Relaxed surfaces of Y2WO6 (P212121)

Miller indices refer to the conventional cell with roughly a = 5.2 Å, b = 8.6 Å, c = 20.8 Å. A slab's termination, or an adsorbate's site, needn't be the most stable one. Unless it was free, the lattice is the bulk crystal's, which may come from another functional.

A (101) slab (96 O, 16 W and 32 Y atoms), relaxed in r2SCAN with the first 58 atoms held:
144
Lattice="8.5785 0 0 0 21.4552 0 0 0 27.1106" pbc="T T F"
O 7.09 11.343 11.048
O 3.875 10.995 11.416
O 1.083 11.386 11.52
Y 2.189 6.856 11.74
O 7.533 2.842 11.911
O 5.334 13.693 11.942
Y 0.893 15.454 11.898
O 5.226 0.091 11.989
O 1.56 2.272 12.022
Y 6.389 17.482 12.145
O 5.777 5.335 12.234
W 4.451 9.411 12.233
O 4.531 2.802 12.309
O 8.337 13.54 12.312
O 2.729 14.143 12.31
O 2.72 21.026 12.268
Y 7.842 9.546 12.401
O 3.207 5.074 12.63
O 0.414 5.467 12.723
Y 0.737 20.165 12.834
W 4.128 19.967 12.918
O 4.757 15.957 13.013
O 3.898 7.901 13.216
Y 6.417 1.484 13.257
O 5.859 10.037 13.307
Y 2.162 12.19 13.34
O 7.642 16.08 13.311
O 1.034 7.854 13.359
O 7.075 7.523 13.522
O 2.786 18.92 13.589
O 3.352 10.364 13.799
Y 6.451 14.253 13.77
O 1.57 16.406 13.804
O 5.323 18.589 13.752
Y 2.127 3.505 13.854
O 8.187 18.542 13.895
O 0.467 10.487 14.097
W 8.417 6.477 14.193
Y 5.026 6.279 14.277
O 4.703 20.976 14.387
O 7.496 21.37 14.481
Y 3.553 16.898 14.709
O 0.242 2.187 14.802
O 7.009 5.418 14.843
O 7.019 12.301 14.801
O 4.048 12.903 14.799
W 0.162 17.032 14.877
O 1.488 21.108 14.877
Y 2.1 8.962 14.966
O 5.849 2.717 15.089
O 0.937 4.897 15.122
O 3.244 2.147 15.2
Y 5.182 10.989 15.213
O 1.045 12.75 15.169
Y 6.478 19.588 15.371
O 5.372 15.057 15.59
O 8.164 15.448 15.695
O 2.801 15.1 16.063
O 0.376 6.122 7.757
O 7 8.235 8.164
O 1.274 8.606 8.304
O 7.435 17.418 8.395
O 1.482 18.098 8.555
O 7.96 19.998 8.81
W 8.51 7.478 8.851
Y 1.957 4.75 8.966
O 0.694 11.774 9.114
Y 7.211 15.476 9.312
O 6.927 13.264 9.405
W 8.516 18.449 9.486
O 7.313 1.335 9.576
Y 5.3 7.505 9.584
O 0.398 3.49 9.741
O 1.498 0.931 9.842
O 3.995 14.042 9.826
Y 1.772 10.014 9.912
O 5.814 4.074 10.028
O 7.097 6.648 10.015
O 0.504 14.305 9.986
Y 3.038 18.175 10.036
O 3.266 3.372 10.057
O 3.771 5.909 10.089
O 0.969 6.14 10.15
Y 5.265 12.303 10.327
Y 6.628 20.901 10.395
W 8.459 12.599 10.508
O 5.442 16.194 10.489
W 0.126 1.831 10.638
O 0.31 8.627 10.645
O 3.382 8.592 10.738
O 8.21 16.782 10.694
O 1.348 18.953 10.929
Y 7.69 4.849 11.038
O 2.763 16.328 10.976
Y 3.255 1.387 11.12
O 7.446 19.108 11.135
W 4.527 4.341 11.226
O 5.867 8.872 11.17
O 4.632 19.147 11.249
W 4.089 15.024 11.36
O 8.122 0.287 11.787
O 3.833 4.701 15.324
W 8.378 11.419 15.751
W 0.238 0.648 15.884
O 0.343 7.296 15.862
O 1.578 17.572 15.941
Y 7.544 3.601 15.99
O 3.157 7.335 15.975
Y 3.401 0.139 16.073
O 7.052 10.116 16.135
O 5.637 7.49 16.181
O 3.921 9.662 16.417
O 7.671 17.851 16.373
W 4.415 3.158 16.472
O 4.6 17.816 16.465
O 1.153 10.249 16.622
W 4.17 13.844 16.602
Y 2.339 5.543 16.715
Y 0.976 14.14 16.784
O 5.259 20.303 16.961
O 8.06 20.534 17.022
O 1.525 0.915 17.083
O 7.556 1.616 17.054
Y 7.328 8.269 17.074
O 4.793 12.138 17.125
O 2.808 19.796 17.096
Y 6.061 16.43 17.198
O 5.787 4.058 17.269
O 8.285 12.402 17.284
O 4.687 1.498 17.37
O 3.024 3.653 17.534
Y 1.011 18.939 17.527
W 4.227 7.994 17.625
O 2.638 13.18 17.705
Y 2.922 10.967 17.799
O 4.984 14.669 17.997
Y 6.246 0.239 18.144
O 3.67 6.446 18.3
W 4.221 18.965 18.26
O 5.771 8.346 18.555
O 3.146 9.026 18.715
O 5.563 17.838 18.807
O 2.711 18.208 18.946
O 4.665 20.321 19.354

A (101) slab with OH added as an adsorbate (1 H, 97 O, 16 W and 32 Y atoms, net moment 1 μB), relaxed in r2SCAN with the first 73 atoms held:
146
Lattice="8.5785 0 0 0 21.4552 0 0 0 27.1106" pbc="T T F"
O 0.376 6.122 6.507
O 7 8.235 6.914
O 1.274 8.606 7.054
O 7.435 17.418 7.145
O 1.482 18.098 7.305
W 8.51 7.478 7.601
O 7.96 19.998 7.56
Y 1.957 4.75 7.716
O 0.694 11.774 7.864
Y 7.211 15.476 8.062
O 6.927 13.264 8.155
W 8.516 18.449 8.236
O 7.313 1.335 8.326
Y 5.3 7.505 8.334
O 0.398 3.49 8.491
O 1.498 0.931 8.592
O 3.995 14.042 8.576
Y 1.772 10.014 8.662
O 0.504 14.305 8.736
O 3.266 3.372 8.807
O 5.814 4.074 8.778
O 3.771 5.909 8.839
O 7.097 6.648 8.765
Y 3.038 18.175 8.786
O 0.969 6.14 8.9
Y 5.265 12.303 9.077
Y 6.628 20.901 9.145
O 5.442 16.194 9.239
W 8.459 12.599 9.258
W 0.126 1.831 9.388
O 0.31 8.627 9.395
O 8.21 16.782 9.444
O 3.382 8.592 9.488
O 2.763 16.328 9.726
O 1.348 18.953 9.679
Y 7.69 4.849 9.788
O 7.09 11.343 9.798
Y 3.255 1.387 9.87
O 5.867 8.872 9.92
O 7.446 19.108 9.885
W 4.527 4.341 9.976
O 4.632 19.147 9.999
W 4.089 15.024 10.11
O 3.875 10.995 10.166
O 1.083 11.386 10.27
O 8.122 0.287 10.537
Y 2.189 6.856 10.49
Y 0.893 15.454 10.648
O 5.226 0.091 10.739
O 7.533 2.842 10.661
O 5.334 13.693 10.692
O 1.56 2.272 10.772
Y 6.389 17.482 10.895
O 5.777 5.335 10.984
W 4.451 9.411 10.983
O 2.72 21.026 11.018
O 4.531 2.802 11.059
O 8.337 13.54 11.062
O 2.729 14.143 11.06
Y 7.842 9.546 11.151
O 3.207 5.074 11.38
O 0.414 5.467 11.473
Y 0.737 20.165 11.584
W 4.128 19.967 11.668
O 4.757 15.957 11.763
Y 6.417 1.484 12.007
O 3.898 7.901 11.966
O 1.034 7.854 12.109
O 5.859 10.037 12.057
Y 2.162 12.19 12.09
O 7.642 16.08 12.061
O 7.075 7.523 12.272
O 2.786 18.92 12.339
Y 2.024 3.54 12.513
O 3.355 10.368 12.499
O 5.342 18.609 12.456
Y 6.358 14.301 12.599
O 1.598 16.343 12.559
O 8.187 18.486 12.622
W 8.399 6.473 12.939
O 0.495 10.581 12.898
Y 4.999 6.318 13.103
O 4.666 20.995 13.102
O 7.435 21.302 13.289
O 0.109 2.105 13.481
W 0.146 16.936 13.537
O 7.001 5.416 13.579
O 7.067 12.452 13.629
O 4.274 13.077 13.572
Y 3.641 16.846 13.586
O 1.409 20.99 13.648
Y 2.094 8.992 13.748
O 5.714 2.697 13.791
O 3.216 2.118 13.89
Y 5.176 11.066 13.92
O 0.868 4.815 13.992
O 1.229 12.821 13.996
O 3.842 4.657 14.101
Y 6.498 19.498 14.104
O 5.341 15.255 14.362
O 8.113 15.407 14.434
W 8.451 11.597 14.523
W 0.182 0.554 14.647
O 0.354 7.297 14.589
O 3.215 7.309 14.637
Y 7.573 3.549 14.682
O 1.591 17.472 14.652
O 5.712 7.603 14.889
O 7.059 10.276 14.86
O 2.869 15.123 14.918
Y 3.357 21.42 14.853
O 7.704 17.857 15.022
O 3.882 9.69 15.103
W 4.474 3.172 15.302
O 4.705 17.852 15.27
O 1.077 10.212 15.427
W 4.225 13.882 15.41
Y 2.361 5.568 15.467
O 1.596 1.132 15.612
O 5.244 20.311 15.655
O 7.539 1.597 15.801
Y 7.427 8.469 15.782
Y 1.002 14.394 15.791
O 8.125 20.534 15.822
O 4.732 12.102 15.859
O 2.716 19.745 16.008
O 4.651 1.476 16.082
O 5.841 4.025 16.066
O 8.405 12.505 16.096
Y 6.334 16.382 16.055
O 3.041 3.653 16.299
W 4.306 8.063 16.319
Y 1 18.553 16.369
Y 2.871 11.019 16.529
O 2.701 13.261 16.538
O 5.197 14.581 16.75
Y 6.231 0.17 16.894
O 3.765 6.493 16.978
W 4.292 18.869 17.008
O 0.071 16.201 17.063
O 5.836 8.441 17.249
O 3.213 9.068 17.422
O 5.714 17.854 17.574
O 2.882 17.984 17.707
H 0.136 16.101 18.02
O 4.727 20.281 18.074

A (101) slab with OH added as an adsorbate (1 H, 97 O, 16 W and 32 Y atoms, net moment 1 μB), relaxed in r2SCAN with the first 73 atoms held:
146
Lattice="8.5785 0 0 0 21.4552 0 0 0 27.1106" pbc="T T F"
O 0.376 6.122 6.507
O 7 8.235 6.914
O 1.274 8.606 7.054
O 7.435 17.418 7.145
O 1.482 18.098 7.305
W 8.51 7.478 7.601
O 7.96 19.998 7.56
Y 1.957 4.75 7.716
O 0.694 11.774 7.864
Y 7.211 15.476 8.062
O 6.927 13.264 8.155
W 8.516 18.449 8.236
O 7.313 1.335 8.326
Y 5.3 7.505 8.334
O 0.398 3.49 8.491
O 1.498 0.931 8.592
O 3.995 14.042 8.576
Y 1.772 10.014 8.662
O 0.504 14.305 8.736
O 3.266 3.372 8.807
O 5.814 4.074 8.778
O 3.771 5.909 8.839
O 7.097 6.648 8.765
Y 3.038 18.175 8.786
O 0.969 6.14 8.9
Y 5.265 12.303 9.077
Y 6.628 20.901 9.145
O 5.442 16.194 9.239
W 8.459 12.599 9.258
W 0.126 1.831 9.388
O 0.31 8.627 9.395
O 8.21 16.782 9.444
O 3.382 8.592 9.488
O 2.763 16.328 9.726
O 1.348 18.953 9.679
Y 7.69 4.849 9.788
O 7.09 11.343 9.798
Y 3.255 1.387 9.87
O 5.867 8.872 9.92
O 7.446 19.108 9.885
W 4.527 4.341 9.976
O 4.632 19.147 9.999
W 4.089 15.024 10.11
O 3.875 10.995 10.166
O 1.083 11.386 10.27
O 8.122 0.287 10.537
Y 2.189 6.856 10.49
Y 0.893 15.454 10.648
O 5.226 0.091 10.739
O 7.533 2.842 10.661
O 5.334 13.693 10.692
O 1.56 2.272 10.772
Y 6.389 17.482 10.895
O 5.777 5.335 10.984
W 4.451 9.411 10.983
O 2.72 21.026 11.018
O 4.531 2.802 11.059
O 8.337 13.54 11.062
O 2.729 14.143 11.06
Y 7.842 9.546 11.151
O 3.207 5.074 11.38
O 0.414 5.467 11.473
Y 0.737 20.165 11.584
W 4.128 19.967 11.668
O 4.757 15.957 11.763
Y 6.417 1.484 12.007
O 3.898 7.901 11.966
O 1.034 7.854 12.109
O 5.859 10.037 12.057
Y 2.162 12.19 12.09
O 7.642 16.08 12.061
O 7.075 7.523 12.272
O 2.786 18.92 12.339
O 5.358 18.637 12.448
O 3.378 10.374 12.514
Y 2.021 3.551 12.585
Y 6.368 14.229 12.584
O 1.542 16.317 12.616
O 8.173 18.528 12.715
W 8.425 6.49 12.923
O 0.468 10.521 12.889
Y 4.973 6.252 13.059
O 4.651 21.012 13.094
O 7.381 21.397 13.32
Y 3.595 16.867 13.536
O 0.163 2.293 13.64
O 6.975 5.44 13.583
O 7.057 12.337 13.637
O 4.317 13.04 13.574
W 0.117 16.969 13.596
O 1.338 21.163 13.607
Y 2.105 8.994 13.755
O 3.208 2.289 13.949
O 5.862 2.721 13.871
O 0.853 4.942 13.943
O 1.158 12.792 13.906
Y 5.212 10.99 13.964
Y 6.443 19.588 14.14
O 3.734 4.755 14.159
O 5.326 15.267 14.307
O 0.357 7.424 14.493
W 8.403 11.392 14.559
O 8.06 15.514 14.612
W 0.129 0.723 14.65
O 1.537 17.532 14.679
Y 3.32 0.208 14.759
O 3.02 7.365 14.846
O 5.526 7.413 14.946
O 2.885 15.117 14.861
Y 7.569 3.85 14.964
O 7.164 10.049 14.958
O 7.662 17.93 15.144
O 3.964 9.665 15.179
O 4.629 17.934 15.184
W 4.15 3.3 15.362
O 1.286 10.355 15.36
W 4.255 13.874 15.381
Y 1.026 14.161 15.496
O 7.359 1.734 15.736
Y 2.002 5.707 15.679
O 5.176 20.412 15.659
O 1.435 0.99 15.826
O 2.748 19.846 15.751
O 7.977 20.649 15.838
Y 7.282 7.961 15.869
O 4.825 12.129 15.874
Y 6.106 16.506 15.956
O 4.52 1.584 16.117
O 5.605 4.107 16.063
O 8.372 12.427 16.059
Y 0.946 18.976 16.205
O 2.784 3.743 16.413
W 4.167 7.982 16.423
O 8.325 5.711 16.508
O 2.733 13.251 16.475
Y 2.993 11.011 16.579
O 5.199 14.632 16.719
Y 6.112 0.314 16.886
W 4.155 19.033 16.949
O 3.577 6.457 17.129
O 5.733 8.278 17.327
H 8.055 5.462 17.399
O 3.132 9.066 17.497
O 5.48 17.913 17.543
O 2.644 18.274 17.623
O 4.574 20.4 18.051

A (101) slab (96 O, 16 W and 32 Y atoms), relaxed in r2SCAN with the first 73 atoms held:
144
Lattice="8.5785 0 0 0 21.4552 0 0 0 27.1106" pbc="T T F"
O 0.376 6.122 6.507
O 7 8.235 6.914
O 1.274 8.606 7.054
O 7.435 17.418 7.145
O 1.482 18.098 7.305
W 8.51 7.478 7.601
O 7.96 19.998 7.56
Y 1.957 4.75 7.716
O 0.694 11.774 7.864
Y 7.211 15.476 8.062
O 6.927 13.264 8.155
W 8.516 18.449 8.236
O 7.313 1.335 8.326
Y 5.3 7.505 8.334
O 0.398 3.49 8.491
O 1.498 0.931 8.592
O 3.995 14.042 8.576
Y 1.772 10.014 8.662
O 0.504 14.305 8.736
O 3.266 3.372 8.807
O 5.814 4.074 8.778
O 3.771 5.909 8.839
O 7.097 6.648 8.765
Y 3.038 18.175 8.786
O 0.969 6.14 8.9
Y 5.265 12.303 9.077
Y 6.628 20.901 9.145
O 5.442 16.194 9.239
W 8.459 12.599 9.258
W 0.126 1.831 9.388
O 0.31 8.627 9.395
O 8.21 16.782 9.444
O 3.382 8.592 9.488
O 2.763 16.328 9.726
O 1.348 18.953 9.679
Y 7.69 4.849 9.788
O 7.09 11.343 9.798
Y 3.255 1.387 9.87
O 5.867 8.872 9.92
O 7.446 19.108 9.885
W 4.527 4.341 9.976
O 4.632 19.147 9.999
W 4.089 15.024 10.11
O 3.875 10.995 10.166
O 1.083 11.386 10.27
O 8.122 0.287 10.537
Y 2.189 6.856 10.49
Y 0.893 15.454 10.648
O 5.226 0.091 10.739
O 7.533 2.842 10.661
O 5.334 13.693 10.692
O 1.56 2.272 10.772
Y 6.389 17.482 10.895
O 5.777 5.335 10.984
W 4.451 9.411 10.983
O 2.72 21.026 11.018
O 4.531 2.802 11.059
O 8.337 13.54 11.062
O 2.729 14.143 11.06
Y 7.842 9.546 11.151
O 3.207 5.074 11.38
O 0.414 5.467 11.473
Y 0.737 20.165 11.584
W 4.128 19.967 11.668
O 4.757 15.957 11.763
Y 6.417 1.484 12.007
O 3.898 7.901 11.966
O 1.034 7.854 12.109
O 5.859 10.037 12.057
Y 2.162 12.19 12.09
O 7.642 16.08 12.061
O 7.075 7.523 12.272
O 2.786 18.92 12.339
O 3.347 10.363 12.501
O 5.346 18.604 12.452
Y 2.104 3.485 12.576
Y 6.363 14.28 12.565
O 1.552 16.304 12.614
O 8.182 18.502 12.699
W 8.417 6.462 12.936
O 0.473 10.565 12.892
Y 5.011 6.283 13.048
O 4.694 20.971 13.097
O 7.426 21.346 13.328
Y 3.601 16.888 13.535
O 0.26 2.147 13.586
O 7.002 5.456 13.594
O 7.041 12.417 13.616
O 4.228 13.04 13.561
W 0.123 16.957 13.593
O 5.852 2.756 13.724
O 1.385 21.013 13.651
Y 2.093 8.968 13.756
O 3.28 2.177 13.867
Y 5.147 11.041 13.911
O 1.176 12.813 13.935
O 0.867 4.864 13.97
O 3.8 4.722 14.055
Y 6.475 19.556 14.124
O 5.317 15.228 14.311
W 8.4 11.5 14.508
O 0.354 7.325 14.591
O 8.059 15.473 14.581
W 0.199 0.624 14.683
Y 7.546 3.599 14.707
O 3.167 7.341 14.718
O 1.554 17.496 14.683
Y 3.378 0.136 14.775
O 5.649 7.57 14.894
O 7.045 10.224 14.869
O 2.883 15.127 14.895
O 3.887 9.701 15.122
O 7.69 17.881 15.13
W 4.414 3.162 15.166
O 4.655 17.877 15.202
O 1.111 10.239 15.399
W 4.24 13.866 15.388
Y 2.345 5.547 15.479
Y 1.037 14.217 15.549
O 5.238 20.339 15.684
O 1.54 0.901 15.822
O 7.542 1.636 15.819
Y 7.359 8.362 15.774
O 2.818 19.776 15.778
O 8.034 20.548 15.85
O 4.773 12.112 15.859
O 4.683 1.507 16.044
O 5.783 4.067 15.954
Y 6.129 16.467 15.951
O 8.392 12.459 16.058
Y 1.006 18.929 16.221
O 3.04 3.646 16.254
W 4.259 8.026 16.348
Y 2.897 10.996 16.542
O 2.71 13.245 16.501
O 5.197 14.603 16.725
Y 6.22 0.239 16.896
O 3.728 6.473 17.03
W 4.214 18.985 16.981
O 5.807 8.394 17.265
O 3.182 9.06 17.444
O 5.543 17.855 17.555
O 2.703 18.225 17.659
O 4.645 20.349 18.077

A (101) slab (96 O, 16 W and 32 Y atoms), relaxed in HSE06+D4 with the first 73 atoms held:
144
Lattice="8.5785 0 0 0 21.4552 0 0 0 27.1106" pbc="T T F"
O 0.376 6.122 6.507
O 7 8.235 6.914
O 1.274 8.606 7.054
O 7.435 17.418 7.145
O 1.482 18.098 7.305
W 8.51 7.478 7.601
O 7.96 19.998 7.56
Y 1.957 4.75 7.716
O 0.694 11.774 7.864
Y 7.211 15.476 8.062
O 6.927 13.264 8.155
W 8.516 18.449 8.236
O 7.313 1.335 8.326
Y 5.3 7.505 8.334
O 0.398 3.49 8.491
O 1.498 0.931 8.592
O 3.995 14.042 8.576
Y 1.772 10.014 8.662
O 0.504 14.305 8.736
O 3.266 3.372 8.807
O 5.814 4.074 8.778
O 3.771 5.909 8.839
O 7.097 6.648 8.765
Y 3.038 18.175 8.786
O 0.969 6.14 8.9
Y 5.265 12.303 9.077
Y 6.628 20.901 9.145
O 5.442 16.194 9.239
W 8.459 12.599 9.258
W 0.126 1.831 9.388
O 0.31 8.627 9.395
O 8.21 16.782 9.444
O 3.382 8.592 9.488
O 2.763 16.328 9.726
O 1.348 18.953 9.679
Y 7.69 4.849 9.788
O 7.09 11.343 9.798
Y 3.255 1.387 9.87
O 5.867 8.872 9.92
O 7.446 19.108 9.885
W 4.527 4.341 9.976
O 4.632 19.147 9.999
W 4.089 15.024 10.11
O 3.875 10.995 10.166
O 1.083 11.386 10.27
O 8.122 0.287 10.537
Y 2.189 6.856 10.49
Y 0.893 15.454 10.648
O 5.226 0.091 10.739
O 7.533 2.842 10.661
O 5.334 13.693 10.692
O 1.56 2.272 10.772
Y 6.389 17.482 10.895
O 5.777 5.335 10.984
W 4.451 9.411 10.983
O 2.72 21.026 11.018
O 4.531 2.802 11.059
O 8.337 13.54 11.062
O 2.729 14.143 11.06
Y 7.842 9.546 11.151
O 3.207 5.074 11.38
O 0.414 5.467 11.473
Y 0.737 20.165 11.584
W 4.128 19.967 11.668
O 4.757 15.957 11.763
Y 6.417 1.484 12.007
O 3.898 7.901 11.966
O 1.034 7.854 12.109
O 5.859 10.037 12.057
Y 2.162 12.19 12.09
O 7.642 16.08 12.061
O 7.075 7.523 12.272
O 2.786 18.92 12.339
O 5.351 18.622 12.424
O 3.348 10.351 12.474
Y 6.391 14.265 12.528
Y 2.079 3.494 12.555
O 1.528 16.321 12.593
O 8.172 18.506 12.674
W 8.411 6.472 12.923
O 0.468 10.566 12.858
Y 5.01 6.244 12.981
O 4.688 20.972 13.08
O 7.41 21.361 13.316
O 4.157 12.993 13.548
Y 3.572 16.876 13.497
O 0.244 2.156 13.567
O 7 5.457 13.564
O 7.008 12.397 13.559
W 0.104 16.967 13.572
O 1.359 21.031 13.619
O 5.84 2.772 13.685
Y 2.077 9.006 13.735
O 3.272 2.193 13.821
O 1.094 12.863 13.843
Y 5.146 11.043 13.89
O 3.789 4.737 14.041
O 0.851 4.875 13.964
Y 6.476 19.559 14.084
O 5.324 15.165 14.274
W 8.386 11.519 14.464
O 0.295 7.342 14.561
O 8.046 15.501 14.567
Y 3.353 0.148 14.722
W 0.181 0.635 14.653
Y 7.53 3.604 14.665
O 1.531 17.488 14.654
O 3.036 7.374 14.767
O 5.526 7.517 14.838
O 7.071 10.214 14.83
O 2.881 15.124 14.837
W 4.41 3.16 15.116
O 3.893 9.707 15.096
O 4.647 17.856 15.134
O 7.672 17.893 15.085
O 1.177 10.372 15.321
W 4.225 13.862 15.343
Y 2.336 5.518 15.468
Y 1.032 14.225 15.469
O 5.231 20.325 15.623
Y 7.228 8.304 15.672
O 2.822 19.771 15.687
O 1.521 0.893 15.782
O 7.531 1.639 15.777
O 4.792 12.132 15.833
O 8.021 20.559 15.803
O 5.772 4.048 15.91
Y 6.107 16.454 15.89
O 4.678 1.495 15.962
O 8.342 12.503 15.977
O 3.048 3.621 16.21
Y 1.011 18.951 16.151
W 4.169 8.008 16.319
O 2.684 13.227 16.41
Y 2.938 11.009 16.508
O 5.134 14.632 16.684
Y 6.199 0.233 16.822
W 4.208 18.986 16.897
O 3.682 6.456 17.017
O 5.734 8.39 17.19
O 3.1 9.046 17.388
O 5.522 17.857 17.473
O 2.691 18.25 17.572
O 4.635 20.343 17.992

A (101) slab with OH added as an adsorbate (1 H, 97 O, 16 W and 32 Y atoms, net moment 1 μB), relaxed in HSE06+D4 with the first 73 atoms held:
146
Lattice="8.5785 0 0 0 21.4552 0 0 0 27.1106" pbc="T T F"
O 0.376 6.122 6.507
O 7 8.235 6.914
O 1.274 8.606 7.054
O 7.435 17.418 7.145
O 1.482 18.098 7.305
W 8.51 7.478 7.601
O 7.96 19.998 7.56
Y 1.957 4.75 7.716
O 0.694 11.774 7.864
Y 7.211 15.476 8.062
O 6.927 13.264 8.155
W 8.516 18.449 8.236
O 7.313 1.335 8.326
Y 5.3 7.505 8.334
O 0.398 3.49 8.491
O 1.498 0.931 8.592
O 3.995 14.042 8.576
Y 1.772 10.014 8.662
O 0.504 14.305 8.736
O 3.266 3.372 8.807
O 5.814 4.074 8.778
O 3.771 5.909 8.839
O 7.097 6.648 8.765
Y 3.038 18.175 8.786
O 0.969 6.14 8.9
Y 5.265 12.303 9.077
Y 6.628 20.901 9.145
O 5.442 16.194 9.239
W 8.459 12.599 9.258
W 0.126 1.831 9.388
O 0.31 8.627 9.395
O 8.21 16.782 9.444
O 3.382 8.592 9.488
O 2.763 16.328 9.726
O 1.348 18.953 9.679
Y 7.69 4.849 9.788
O 7.09 11.343 9.798
Y 3.255 1.387 9.87
O 5.867 8.872 9.92
O 7.446 19.108 9.885
W 4.527 4.341 9.976
O 4.632 19.147 9.999
W 4.089 15.024 10.11
O 3.875 10.995 10.166
O 1.083 11.386 10.27
O 8.122 0.287 10.537
Y 2.189 6.856 10.49
Y 0.893 15.454 10.648
O 5.226 0.091 10.739
O 7.533 2.842 10.661
O 5.334 13.693 10.692
O 1.56 2.272 10.772
Y 6.389 17.482 10.895
O 5.777 5.335 10.984
W 4.451 9.411 10.983
O 2.72 21.026 11.018
O 4.531 2.802 11.059
O 8.337 13.54 11.062
O 2.729 14.143 11.06
Y 7.842 9.546 11.151
O 3.207 5.074 11.38
O 0.414 5.467 11.473
Y 0.737 20.165 11.584
W 4.128 19.967 11.668
O 4.757 15.957 11.763
Y 6.417 1.484 12.007
O 3.898 7.901 11.966
O 1.034 7.854 12.109
O 5.859 10.037 12.057
Y 2.162 12.19 12.09
O 7.642 16.08 12.061
O 7.075 7.523 12.272
O 2.786 18.92 12.339
O 5.353 18.634 12.43
Y 1.972 3.565 12.469
O 3.358 10.358 12.474
O 1.578 16.355 12.537
Y 6.377 14.289 12.569
O 8.184 18.487 12.604
W 8.395 6.485 12.93
O 0.5 10.586 12.863
Y 5.007 6.292 13.044
O 4.652 21.004 13.082
O 7.422 21.328 13.281
O 0.146 2.123 13.5
W 0.132 16.94 13.515
O 7.008 5.416 13.552
O 7.046 12.433 13.579
O 4.234 13.039 13.555
Y 3.618 16.822 13.56
O 1.384 21.007 13.62
Y 2.088 9.019 13.725
O 3.197 2.12 13.809
O 5.731 2.723 13.751
Y 5.185 11.065 13.901
O 1.166 12.867 13.921
O 0.862 4.837 13.979
O 3.862 4.663 14.077
Y 6.518 19.508 14.065
O 5.334 15.208 14.321
O 8.093 15.424 14.41
W 8.448 11.614 14.481
W 0.182 0.563 14.645
O 0.307 7.316 14.563
O 1.573 17.442 14.629
Y 7.574 3.555 14.655
O 3.139 7.324 14.65
O 5.639 7.562 14.839
O 7.089 10.268 14.82
Y 3.329 21.395 14.811
O 2.867 15.11 14.87
O 7.7 17.861 14.986
O 3.893 9.691 15.071
W 4.498 3.162 15.237
O 4.702 17.815 15.213
Y 2.378 5.531 15.44
O 1.139 10.315 15.355
W 4.214 13.87 15.366
O 1.575 1.05 15.641
O 5.221 20.277 15.588
Y 7.328 8.429 15.709
Y 0.997 14.395 15.721
O 7.528 1.601 15.763
O 4.748 12.108 15.833
O 8.086 20.535 15.781
O 2.717 19.699 15.919
O 4.653 1.453 15.971
O 5.836 3.999 16.039
O 8.367 12.536 16.026
Y 6.322 16.363 15.988
O 3.044 3.599 16.213
W 4.238 8.036 16.272
Y 1.008 18.536 16.329
Y 2.91 11.017 16.494
O 2.682 13.237 16.453
O 5.16 14.591 16.7
Y 6.212 0.148 16.81
O 3.745 6.463 16.944
W 4.295 18.847 16.928
O 0.062 16.176 17.014
O 5.769 8.438 17.181
O 3.133 9.027 17.347
O 5.705 17.84 17.497
O 2.885 17.982 17.636
H 0.113 16.069 17.967
O 4.724 20.262 17.985
